Relaxed structures from a DFT study of N at the Σ9 (221)[1-10] symmetric tilt grain boundary in fcc Rh

They can include metastable forms and reference structures, such as a clean host or a free molecule. Learned potentials proposed many of the starting structures, and made any amorphous part.

A periodic cell (NRh152), relaxed in r2SCAN with the first 24 atoms held:
153
Lattice="5.3749 8.0623 0 -5.3749 8.0623 0 0 0 24.6096" pbc="T T T"
Rh 0.672 2.05 0.546
Rh -2.016 10.112 0.546
Rh 0.672 10.112 0.546
Rh 3.359 10.112 0.546
Rh -0.672 4.211 1.101
Rh 2.016 4.21 1.101
Rh -0.672 12.273 1.101
Rh 2.016 12.273 1.101
Rh -2.016 6.545 1.684
Rh 0.672 6.545 1.684
Rh 3.359 6.545 1.684
Rh 0.672 14.607 1.684
Rh -0.672 2.514 22.925
Rh -3.359 10.576 22.925
Rh -0.672 10.576 22.925
Rh 2.016 10.576 22.925
Rh -4.703 8.241 23.508
Rh -2.016 8.241 23.508
Rh 0.672 8.241 23.508
Rh 3.359 8.241 23.508
Rh -3.359 6.081 24.064
Rh -0.672 6.081 24.064
Rh 2.016 6.081 24.064
Rh -0.672 14.143 24.064
Rh -3.36 8.724 2.356
Rh -0.674 8.726 2.353
Rh 2.015 8.728 2.352
Rh 4.703 8.726 2.353
Rh 0.674 2.914 3.008
Rh -2.018 10.976 3.008
Rh 0.67 10.977 3.006
Rh 3.36 10.977 3.005
Rh -3.359 5.159 3.605
Rh -0.673 5.159 3.602
Rh 2.015 5.156 3.586
Rh -0.671 13.221 3.602
Rh -4.704 7.379 4.236
Rh -2.017 7.379 4.236
Rh 0.668 7.382 4.226
Rh 3.361 7.382 4.226
Rh -0.667 1.559 4.88
Rh -3.36 9.607 4.898
Rh -0.678 9.622 4.88
Rh 2.015 9.625 4.885
Rh -2.015 3.815 5.508
Rh 0.671 3.808 5.506
Rh -2.013 11.871 5.506
Rh 0.673 11.877 5.508
Rh -3.359 6.032 6.147
Rh -0.666 6.034 6.145
Rh 2.016 6.024 6.096
Rh -0.677 14.097 6.144
Rh 0.658 8.272 6.74
Rh 3.372 8.27 6.74
Rh -4.703 8.248 6.773
Rh -2.016 8.248 6.773
Rh -0.673 2.438 7.378
Rh -3.359 10.501 7.385
Rh -0.67 10.501 7.378
Rh 2.016 10.506 7.388
Rh -2.01 4.694 8.043
Rh 0.673 4.676 8.035
Rh -2.017 12.739 8.035
Rh 0.667 12.756 8.043
Rh 2.014 6.949 8.523
Rh -3.359 6.903 8.695
Rh -0.676 6.906 8.69
Rh -0.668 14.968 8.689
Rh 0.665 1.079 9.28
Rh -2.01 9.14 9.28
Rh 0.671 9.155 9.292
Rh 3.359 9.155 9.292
Rh -0.689 3.317 9.89
Rh 2.015 3.287 9.89
Rh -0.656 11.38 9.89
Rh 2.015 11.408 9.907
N 2.013 6.482 10.335
Rh -2.029 5.521 10.64
Rh 0.684 13.582 10.64
Rh 0.576 5.348 10.815
Rh 3.454 5.352 10.811
Rh -3.36 7.873 11.195
Rh -0.679 7.878 11.209
Rh 4.708 7.878 11.208
Rh 2.013 8.018 11.466
Rh 0.669 1.977 11.757
Rh -2.015 10.039 11.758
Rh 0.643 10.126 11.766
Rh 3.384 10.126 11.765
Rh -3.362 6.05 12.882
Rh -0.713 6.068 12.921
Rh -0.636 14.13 12.92
Rh 2.013 6.021 12.955
Rh -2.022 3.882 13.438
Rh 0.657 3.87 13.402
Rh -2.004 11.933 13.402
Rh 0.675 11.945 13.438
Rh -0.675 1.54 14.005
Rh -3.363 9.612 13.999
Rh -0.677 9.602 14.006
Rh 2.012 9.584 13.97
Rh -4.697 7.428 14.706
Rh -2.025 7.428 14.708
Rh 0.667 7.421 14.71
Rh 3.361 7.421 14.71
Rh -3.361 5.164 15.346
Rh -0.674 5.159 15.35
Rh -0.672 13.222 15.349
Rh 2.015 5.148 15.355
Rh 0.668 2.911 15.93
Rh -2.015 10.973 15.93
Rh 0.672 10.973 15.934
Rh 3.356 10.973 15.934
Rh -3.36 8.761 16.578
Rh -0.674 8.757 16.574
Rh 2.015 8.757 16.572
Rh 4.703 8.756 16.574
Rh -2.017 6.512 17.232
Rh 0.672 6.508 17.232
Rh 3.357 6.508 17.232
Rh 0.671 14.574 17.232
Rh -0.675 4.244 17.842
Rh 2.013 4.244 17.838
Rh -0.674 12.307 17.842
Rh 2.013 12.309 17.84
Rh 0.67 2.031 18.479
Rh -2.017 10.093 18.479
Rh 0.671 10.09 18.473
Rh 3.358 10.09 18.474
Rh -3.36 7.871 19.104
Rh -0.672 7.87 19.105
Rh 2.015 7.87 19.106
Rh 4.702 7.869 19.105
Rh -2.018 5.606 19.718
Rh 0.67 5.604 19.717
Rh 3.357 5.604 19.717
Rh 0.67 13.669 19.718
Rh -0.675 3.367 20.378
Rh 2.014 3.366 20.381
Rh -0.673 11.429 20.378
Rh 2.013 11.43 20.376
Rh 0.67 1.141 21.007
Rh -2.017 9.203 21.007
Rh 0.671 9.203 21.007
Rh 3.358 9.203 21.007
Rh -3.361 6.955 21.603
Rh -0.673 6.954 21.603
Rh 2.014 6.953 21.602
Rh -0.673 15.016 21.603
Rh -2.017 4.703 22.254
Rh 0.67 4.702 22.256
Rh -2.017 12.765 22.255
Rh 0.671 12.765 22.255

A periodic cell (NRh151), relaxed in r2SCAN with the first 24 atoms held:
152
Lattice="5.3749 8.0623 0 -5.3749 8.0623 0 0 0 24.6096" pbc="T T T"
Rh 0.672 2.05 0.546
Rh -2.016 10.112 0.546
Rh 0.672 10.112 0.546
Rh 3.359 10.112 0.546
Rh -0.672 4.211 1.101
Rh 2.016 4.21 1.101
Rh -0.672 12.273 1.101
Rh 2.016 12.273 1.101
Rh -2.016 6.545 1.684
Rh 0.672 6.545 1.684
Rh 3.359 6.545 1.684
Rh 0.672 14.607 1.684
Rh -0.672 2.514 22.925
Rh -3.359 10.576 22.925
Rh -0.672 10.576 22.925
Rh 2.016 10.576 22.925
Rh -4.703 8.241 23.508
Rh -2.016 8.241 23.508
Rh 0.672 8.241 23.508
Rh 3.359 8.241 23.508
Rh -3.359 6.081 24.064
Rh -0.672 6.081 24.064
Rh 2.016 6.081 24.064
Rh -0.672 14.143 24.064
Rh -3.36 8.734 2.365
Rh -0.671 8.733 2.364
Rh 2.016 8.734 2.366
Rh 4.702 8.735 2.367
Rh 0.672 2.926 3.013
Rh -2.014 10.989 3.011
Rh 0.674 10.989 3.012
Rh 3.36 10.989 3.016
Rh -3.355 5.179 3.615
Rh -0.672 5.175 3.613
Rh 2.017 5.174 3.612
Rh -0.669 13.237 3.61
Rh -4.702 7.401 4.248
Rh 0.672 7.398 4.247
Rh 3.36 7.4 4.248
Rh -2.014 7.406 4.259
Rh -0.67 1.579 4.907
Rh -3.357 9.644 4.9
Rh -0.667 9.642 4.896
Rh 2.018 9.641 4.907
Rh -2.012 3.837 5.526
Rh 0.675 3.839 5.519
Rh -2.008 11.899 5.519
Rh 0.679 11.903 5.519
Rh -3.36 6.06 6.16
Rh -0.666 6.055 6.162
Rh 2.018 6.063 6.153
Rh -0.668 14.128 6.151
Rh -4.698 8.288 6.788
Rh -2.011 8.287 6.788
Rh 0.675 8.285 6.786
Rh 3.361 8.284 6.792
Rh -0.671 2.476 7.414
Rh -3.352 10.547 7.403
Rh -0.663 10.544 7.399
Rh 2.023 10.541 7.412
Rh -2.007 12.788 8.042
Rh -2.018 4.729 8.064
Rh 0.671 4.72 8.063
Rh 0.676 12.788 8.068
Rh -0.67 6.949 8.693
Rh 2.018 6.95 8.702
Rh -3.352 6.966 8.713
Rh -0.658 15.02 8.698
Rh 0.693 1.143 9.285
Rh -1.987 9.203 9.291
Rh 0.671 9.197 9.303
Rh 3.361 9.182 9.325
Rh -0.695 3.392 9.947
Rh 2.014 3.405 9.92
Rh -0.666 11.446 9.925
Rh 2.01 11.454 9.944
Rh -2.019 5.599 10.621
Rh 0.668 5.585 10.616
Rh 3.375 5.579 10.589
Rh 0.685 13.671 10.616
Rh -0.631 7.887 11.191
Rh 4.697 7.894 11.228
Rh 2.022 7.893 11.256
Rh -3.251 8.019 11.284
Rh 0.627 2.066 11.742
Rh 0.597 10.057 11.754
Rh 3.316 10.069 11.764
N -2.878 9.751 12.165
Rh -1.873 11.384 12.29
Rh 2.075 5.903 12.844
Rh -3.373 6.002 12.845
Rh -0.725 13.992 12.84
Rh -0.68 5.999 12.851
Rh -2.032 3.851 13.415
Rh 0.641 11.899 13.429
Rh 0.66 3.867 13.463
Rh -0.714 1.494 13.997
Rh -3.37 9.569 14.007
Rh -0.671 9.577 13.997
Rh 1.99 9.551 13.964
Rh 0.671 7.366 14.645
Rh -4.718 7.369 14.668
Rh -2.02 7.377 14.678
Rh 3.349 7.356 14.652
Rh -3.375 5.13 15.313
Rh -0.683 5.133 15.325
Rh 2.031 5.117 15.313
Rh -0.7 13.182 15.307
Rh 0.669 2.884 15.923
Rh 0.658 10.945 15.918
Rh 3.35 10.944 15.918
Rh -2.019 10.952 15.881
Rh -0.673 8.716 16.537
Rh 2.011 8.716 16.54
Rh 4.693 8.717 16.543
Rh -3.363 8.711 16.566
Rh -2.024 6.481 17.21
Rh 0.671 6.479 17.204
Rh 3.353 6.476 17.205
Rh 0.66 14.539 17.208
Rh -0.681 4.224 17.831
Rh 2.012 4.217 17.818
Rh -0.686 12.28 17.818
Rh 2.003 12.281 17.816
Rh -2.022 10.057 18.448
Rh 0.666 2.002 18.457
Rh 0.663 10.064 18.453
Rh 3.352 10.064 18.456
Rh -3.373 7.836 19.095
Rh -0.67 7.84 19.081
Rh 2.012 7.849 19.09
Rh 4.696 7.849 19.093
Rh -2.022 5.585 19.705
Rh 0.667 5.589 19.705
Rh 3.352 5.587 19.7
Rh 0.663 13.649 19.707
Rh -0.677 3.349 20.365
Rh 2.01 3.349 20.363
Rh -0.677 11.412 20.364
Rh 2.008 11.413 20.363
Rh 0.667 1.127 21.002
Rh -2.019 9.19 20.984
Rh 0.667 9.189 20.997
Rh 3.355 9.19 20.997
Rh -3.362 6.944 21.594
Rh -0.675 6.946 21.596
Rh 2.013 6.945 21.595
Rh -0.676 15.006 21.597
Rh -2.018 4.695 22.245
Rh 0.669 4.697 22.243
Rh -2.019 12.758 22.242
Rh 0.669 12.758 22.246

A slab (NRh152, net moment 8.7 μB), relaxed in r2SCAN with the first 24 atoms held:
153
Lattice="5.3749 8.0623 0 -5.3749 8.0623 0 0 0 36.47" pbc="T T F"
Rh -0.674 2.498 16.539
Rh -3.361 10.56 16.539
Rh -0.673 10.56 16.539
Rh 2.014 10.56 16.539
Rh -4.705 8.234 17.149
Rh -2.017 8.234 17.149
Rh 0.67 8.234 17.149
Rh 3.358 8.234 17.149
Rh -3.361 6.07 17.683
Rh -0.674 6.07 17.683
Rh 2.014 6.069 17.683
Rh -0.673 14.132 17.683
Rh 0.67 2.067 18.78
Rh -2.017 10.13 18.78
Rh 0.67 10.13 18.78
Rh 3.358 10.13 18.78
Rh -0.674 4.225 19.342
Rh 2.014 4.225 19.342
Rh -0.673 12.287 19.342
Rh 2.014 12.287 19.342
Rh -2.017 6.571 19.915
Rh 0.67 6.571 19.915
Rh 3.358 6.571 19.915
Rh 0.67 14.633 19.915
N 0.666 2.036 6.425
Rh -3.373 5.99 6.5
Rh -0.684 5.996 6.484
Rh 2.018 5.997 6.484
Rh -0.667 14.053 6.5
Rh 0.668 3.837 6.961
Rh -2.069 3.829 7.068
Rh -1.972 11.891 7.069
Rh 0.667 11.858 7.073
Rh -0.728 1.532 7.6
Rh -3.312 9.594 7.599
Rh -0.669 9.642 7.674
Rh 2.005 9.64 7.674
Rh -2.012 7.405 8.24
Rh 0.668 7.404 8.243
Rh 3.35 7.406 8.24
Rh -4.706 7.364 8.281
Rh -3.355 5.144 8.947
Rh -0.668 5.138 8.929
Rh 2.01 5.138 8.929
Rh -0.678 13.207 8.947
Rh 0.67 2.894 9.595
Rh -2.027 10.946 9.558
Rh 0.671 10.941 9.567
Rh 3.369 10.946 9.557
Rh -3.371 8.707 10.156
Rh -0.678 8.705 10.168
Rh 2.018 8.704 10.168
Rh 4.711 8.707 10.157
Rh -2.018 6.48 10.825
Rh 0.67 6.477 10.821
Rh 3.358 6.48 10.826
Rh 0.671 14.53 10.833
Rh -0.679 4.235 11.431
Rh 2.017 4.235 11.431
Rh -0.672 12.29 11.438
Rh 2.01 12.289 11.438
Rh 0.67 2.001 12.086
Rh -2.018 10.069 12.08
Rh 0.669 10.067 12.082
Rh 3.356 10.069 12.079
Rh -3.357 7.849 12.706
Rh 4.697 7.849 12.705
Rh -0.673 7.854 12.704
Rh 2.013 7.854 12.704
Rh -2.014 5.592 13.329
Rh 0.67 5.595 13.331
Rh 3.354 5.592 13.33
Rh 0.67 13.65 13.33
Rh -0.675 3.347 13.989
Rh 2.011 3.348 13.989
Rh -0.676 11.409 13.992
Rh 2.012 11.409 13.991
Rh 0.669 1.121 14.613
Rh -2.019 9.186 14.62
Rh 0.669 9.185 14.622
Rh 3.356 9.186 14.62
Rh -3.363 6.948 15.222
Rh -0.675 6.948 15.223
Rh 2.013 6.948 15.224
Rh -0.673 15.01 15.222
Rh -2.017 4.691 15.861
Rh 0.669 4.691 15.862
Rh -2.019 12.754 15.861
Rh 0.669 12.752 15.864
Rh -3.362 8.754 20.608
Rh -0.675 8.754 20.608
Rh 2.012 8.754 20.608
Rh 4.7 8.754 20.608
Rh 0.668 2.944 21.251
Rh -2.019 11.006 21.251
Rh 0.669 11.006 21.251
Rh 3.356 11.006 21.251
Rh -3.362 5.188 21.848
Rh -0.675 5.188 21.848
Rh 2.013 5.188 21.848
Rh -0.674 13.251 21.848
Rh -4.706 7.41 22.48
Rh -2.019 7.41 22.48
Rh 0.669 7.41 22.48
Rh 3.356 7.41 22.48
Rh -0.674 1.592 23.141
Rh -3.361 9.655 23.141
Rh -0.674 9.655 23.141
Rh 2.013 9.655 23.141
Rh -2.017 3.854 23.765
Rh 0.67 3.854 23.765
Rh -2.017 11.917 23.765
Rh 0.67 11.916 23.765
Rh -3.362 6.069 24.387
Rh -0.675 6.069 24.387
Rh 2.013 6.069 24.387
Rh -0.675 14.132 24.387
Rh -4.706 8.292 25.04
Rh -2.019 8.292 25.04
Rh 0.669 8.292 25.04
Rh 3.356 8.292 25.04
Rh -0.673 2.474 25.647
Rh -3.361 10.536 25.647
Rh -0.673 10.536 25.647
Rh 2.014 10.536 25.647
Rh -2.016 4.699 26.303
Rh 0.671 4.699 26.303
Rh -2.016 12.762 26.303
Rh 0.671 12.762 26.303
Rh -3.36 6.943 26.902
Rh -0.672 6.943 26.902
Rh 2.015 6.943 26.902
Rh -0.673 15.005 26.902
Rh 0.671 1.149 27.536
Rh -2.017 9.212 27.536
Rh 0.671 9.212 27.536
Rh 3.358 9.212 27.536
Rh -0.675 3.411 28.233
Rh 2.013 3.411 28.233
Rh -0.675 11.474 28.233
Rh 2.013 11.474 28.233
Rh -2.021 5.646 28.788
Rh 0.667 5.646 28.789
Rh 3.354 5.646 28.789
Rh 0.667 13.708 28.789
Rh -3.365 7.852 29.395
Rh -0.677 7.852 29.395
Rh 2.01 7.852 29.395
Rh 4.698 7.852 29.395
Rh 0.667 1.972 29.969
Rh -2.021 10.034 29.969
Rh 0.667 10.034 29.969
Rh 3.354 10.034 29.969

A slab (NRh152, net moment 4.9 μB), relaxed in r2SCAN with the first 24 atoms held:
153
Lattice="5.3749 8.0623 0 -5.3749 8.0623 0 0 0 36.47" pbc="T T F"
Rh -0.674 2.498 16.539
Rh -3.361 10.56 16.539
Rh -0.673 10.56 16.539
Rh 2.014 10.56 16.539
Rh -4.705 8.234 17.149
Rh -2.017 8.234 17.149
Rh 0.67 8.234 17.149
Rh 3.358 8.234 17.149
Rh -3.361 6.07 17.683
Rh -0.674 6.07 17.683
Rh 2.014 6.069 17.683
Rh -0.673 14.132 17.683
Rh 0.67 2.067 18.78
Rh -2.017 10.13 18.78
Rh 0.67 10.13 18.78
Rh 3.358 10.13 18.78
Rh -0.674 4.225 19.342
Rh 2.014 4.225 19.342
Rh -0.673 12.287 19.342
Rh 2.014 12.287 19.342
Rh -2.017 6.571 19.915
Rh 0.67 6.571 19.915
Rh 3.358 6.571 19.915
Rh 0.67 14.633 19.915
Rh -3.365 5.971 6.5
Rh -0.677 5.971 6.5
Rh 2.01 5.971 6.5
Rh -0.677 14.033 6.5
Rh -2.021 3.79 7.075
Rh 0.666 3.79 7.075
Rh -2.021 11.852 7.075
Rh 0.666 11.852 7.075
Rh -0.677 1.584 7.682
Rh -3.364 9.647 7.682
Rh -0.677 9.647 7.682
Rh 2.01 9.647 7.682
Rh -4.706 7.411 8.236
Rh -2.019 7.411 8.236
Rh 0.669 7.411 8.236
Rh 3.356 7.411 8.236
Rh -3.36 5.15 8.933
Rh -0.673 5.15 8.933
Rh 2.014 5.15 8.933
Rh -0.673 13.212 8.933
Rh 0.671 2.882 9.568
Rh -2.016 10.944 9.569
Rh 0.671 10.944 9.568
Rh 3.359 10.944 9.568
Rh -3.36 8.699 10.166
Rh -0.673 8.699 10.166
Rh 2.015 8.699 10.166
Rh 4.702 8.699 10.166
Rh -2.017 6.474 10.822
Rh 0.67 6.474 10.822
Rh 3.358 6.474 10.822
Rh 0.67 14.536 10.822
Rh -0.675 4.231 11.431
Rh 2.013 4.231 11.431
Rh -0.675 12.294 11.431
Rh 2.013 12.294 11.431
Rh 0.669 2.007 12.081
Rh -2.018 10.069 12.081
Rh 0.669 10.069 12.081
Rh 3.357 10.069 12.081
Rh -3.361 7.854 12.703
Rh -0.673 7.854 12.703
Rh 2.014 7.854 12.703
Rh 4.701 7.854 12.703
Rh -2.018 5.595 13.331
Rh 0.67 5.595 13.331
Rh 3.357 5.595 13.331
Rh 0.67 13.657 13.331
Rh -0.675 3.347 13.989
Rh 2.012 3.347 13.989
Rh -0.675 11.41 13.989
Rh 2.012 11.41 13.989
Rh 0.669 1.122 14.62
Rh -2.018 9.184 14.62
Rh 0.669 9.184 14.62
Rh 3.357 9.184 14.62
Rh -3.362 6.948 15.224
Rh -0.675 6.948 15.224
Rh 2.013 6.948 15.224
Rh -0.675 15.01 15.224
Rh -2.019 4.691 15.861
Rh 0.669 4.691 15.861
Rh -2.018 12.753 15.862
Rh 0.669 12.753 15.861
Rh -3.363 8.754 20.609
Rh -0.675 8.752 20.605
Rh 2.013 8.752 20.605
Rh 4.701 8.754 20.61
Rh 0.669 11.003 21.249
Rh 0.669 2.944 21.25
Rh -2.02 11.004 21.251
Rh 3.358 11.005 21.251
Rh -3.362 5.187 21.849
Rh -0.674 5.188 21.848
Rh 2.013 5.188 21.848
Rh -0.673 13.25 21.848
Rh -4.706 7.412 22.491
Rh -2.018 7.411 22.478
Rh 0.669 7.411 22.476
Rh 3.355 7.411 22.478
Rh -0.674 1.591 23.143
Rh -3.362 9.654 23.143
Rh -0.675 9.651 23.138
Rh 2.014 9.651 23.138
Rh -2.014 3.851 23.764
Rh 0.67 3.853 23.767
Rh -2.02 11.914 23.764
Rh 0.67 11.911 23.768
Rh -3.359 6.07 24.378
Rh -0.675 6.07 24.385
Rh 2.013 6.07 24.385
Rh -0.678 14.131 24.38
Rh -4.706 8.29 25.044
Rh -2.019 8.29 25.044
Rh 0.668 8.287 25.04
Rh 3.356 8.29 25.043
Rh -0.678 2.477 25.647
Rh -3.357 10.539 25.648
Rh -0.67 10.533 25.638
Rh 2.01 10.532 25.638
Rh -2.021 4.71 26.293
Rh 0.671 4.706 26.3
Rh -2.013 12.772 26.292
Rh 0.671 12.763 26.297
Rh -3.369 6.948 26.921
Rh -0.677 6.941 26.904
Rh 2.017 6.942 26.905
Rh -0.665 15.011 26.922
Rh 0.67 1.162 27.528
Rh -2.03 9.21 27.544
Rh 0.671 9.199 27.527
Rh 3.371 9.21 27.544
Rh -0.682 3.397 28.224
Rh 2.019 3.397 28.224
Rh -0.677 11.468 28.204
Rh 2.016 11.469 28.204
Rh -2.005 5.623 28.797
Rh 0.666 5.632 28.79
Rh 3.338 5.623 28.796
Rh 0.666 13.648 28.765
Rh 2.008 7.85 29.402
Rh -0.676 7.851 29.401
Rh -3.305 7.807 29.454
Rh 4.638 7.805 29.454
Rh 0.668 10.033 29.954
Rh -1.951 10.089 29.966
Rh 3.287 10.087 29.967
Rh 0.668 2.13 30.074
N -4.709 8.4 30.561

A slab (NRh152, net moment 3.6 μB), relaxed in r2SCAN with the first 24 atoms held:
153
Lattice="5.3749 8.0623 0 -5.3749 8.0623 0 0 0 36.47" pbc="T T F"
Rh -0.674 2.498 16.539
Rh -3.361 10.56 16.539
Rh -0.673 10.56 16.539
Rh 2.014 10.56 16.539
Rh -4.705 8.234 17.149
Rh -2.017 8.234 17.149
Rh 0.67 8.234 17.149
Rh 3.358 8.234 17.149
Rh -3.361 6.07 17.683
Rh -0.674 6.07 17.683
Rh 2.014 6.069 17.683
Rh -0.673 14.132 17.683
Rh 0.67 2.067 18.78
Rh -2.017 10.13 18.78
Rh 0.67 10.13 18.78
Rh 3.358 10.13 18.78
Rh -0.674 4.225 19.342
Rh 2.014 4.225 19.342
Rh -0.673 12.287 19.342
Rh 2.014 12.287 19.342
Rh -2.017 6.571 19.915
Rh 0.67 6.571 19.915
Rh 3.358 6.571 19.915
Rh 0.67 14.633 19.915
N 0.666 5.053 5.521
Rh 2.062 5.947 6.417
Rh -0.725 5.953 6.419
Rh -3.359 5.973 6.51
Rh -0.68 14.035 6.511
Rh 0.668 3.735 6.917
Rh -2.084 3.758 7.093
Rh -1.955 11.82 7.093
Rh 0.667 11.847 7.083
Rh -0.677 1.599 7.675
Rh -0.671 9.627 7.691
Rh 2.007 9.627 7.692
Rh -3.362 9.661 7.675
Rh -4.705 7.417 8.244
Rh -2.017 7.416 8.238
Rh 3.355 7.416 8.236
Rh 0.668 7.405 8.277
Rh -0.676 5.148 8.937
Rh 2.018 5.148 8.937
Rh -3.359 5.156 8.939
Rh -0.673 13.218 8.939
Rh 0.672 2.902 9.539
Rh -2.016 10.942 9.572
Rh 0.672 10.94 9.579
Rh 3.359 10.942 9.571
Rh -3.372 8.717 10.178
Rh -0.677 8.694 10.168
Rh 2.018 8.693 10.168
Rh 4.714 8.716 10.177
Rh -2.02 6.476 10.816
Rh 0.67 6.465 10.818
Rh 3.362 6.476 10.815
Rh 0.67 14.542 10.821
Rh -0.674 4.225 11.43
Rh 2.014 4.225 11.428
Rh -0.674 12.293 11.432
Rh 2.013 12.293 11.432
Rh 0.67 2.002 12.089
Rh -2.014 10.067 12.084
Rh 0.669 10.069 12.087
Rh 3.353 10.066 12.082
Rh -0.672 7.85 12.703
Rh 2.013 7.849 12.703
Rh -3.357 7.85 12.705
Rh 4.698 7.85 12.704
Rh -2.018 5.594 13.331
Rh 0.67 5.594 13.328
Rh 3.358 5.594 13.331
Rh 0.67 13.657 13.331
Rh -0.674 3.35 13.984
Rh 2.012 3.35 13.984
Rh -0.675 11.41 13.991
Rh 2.013 11.41 13.991
Rh 0.67 1.124 14.622
Rh -2.017 9.184 14.623
Rh 0.67 9.183 14.62
Rh 3.356 9.184 14.623
Rh -3.361 6.946 15.223
Rh -0.674 6.946 15.223
Rh 2.013 6.946 15.224
Rh -0.675 15.008 15.223
Rh -2.019 4.691 15.863
Rh 0.669 4.69 15.861
Rh -2.018 12.753 15.863
Rh 0.669 12.752 15.863
Rh -3.362 8.754 20.608
Rh -0.675 8.754 20.608
Rh 2.012 8.754 20.608
Rh 4.7 8.754 20.608
Rh 0.668 2.944 21.251
Rh -2.019 11.006 21.251
Rh 0.668 11.006 21.251
Rh 3.356 11.006 21.251
Rh -3.362 5.187 21.848
Rh -0.675 5.188 21.848
Rh 2.013 5.188 21.848
Rh -0.675 13.249 21.848
Rh -4.707 7.409 22.479
Rh -2.019 7.409 22.479
Rh 0.668 7.41 22.48
Rh 3.356 7.409 22.479
Rh -0.674 1.591 23.141
Rh -3.362 9.654 23.141
Rh -0.674 9.654 23.141
Rh 2.013 9.654 23.141
Rh -2.017 3.853 23.765
Rh 0.67 3.853 23.765
Rh -2.018 11.916 23.765
Rh 0.67 11.916 23.765
Rh -3.362 6.069 24.387
Rh -0.675 6.068 24.387
Rh 2.013 6.069 24.387
Rh -0.675 14.131 24.387
Rh -4.706 8.291 25.04
Rh -2.019 8.291 25.04
Rh 0.668 8.291 25.04
Rh 3.356 8.291 25.04
Rh -0.674 2.473 25.647
Rh -3.361 10.535 25.647
Rh -0.674 10.535 25.647
Rh 2.014 10.535 25.647
Rh -2.017 4.698 26.303
Rh 0.671 4.699 26.303
Rh -2.017 12.761 26.303
Rh 0.671 12.761 26.303
Rh -3.36 6.942 26.902
Rh -0.673 6.942 26.902
Rh 2.014 6.942 26.902
Rh -0.673 15.004 26.902
Rh 0.67 1.148 27.536
Rh -2.017 9.211 27.536
Rh 0.67 9.211 27.536
Rh 3.358 9.211 27.536
Rh -0.675 3.41 28.232
Rh 2.012 3.41 28.232
Rh -0.676 11.472 28.233
Rh 2.012 11.472 28.232
Rh -2.021 5.645 28.788
Rh 0.666 5.645 28.788
Rh 3.354 5.645 28.788
Rh 0.666 13.707 28.788
Rh -3.365 7.851 29.395
Rh -0.678 7.851 29.395
Rh 2.01 7.851 29.395
Rh 4.697 7.851 29.395
Rh 0.666 1.97 29.969
Rh -2.021 10.033 29.969
Rh 0.666 10.032 29.969
Rh 3.353 10.032 29.969
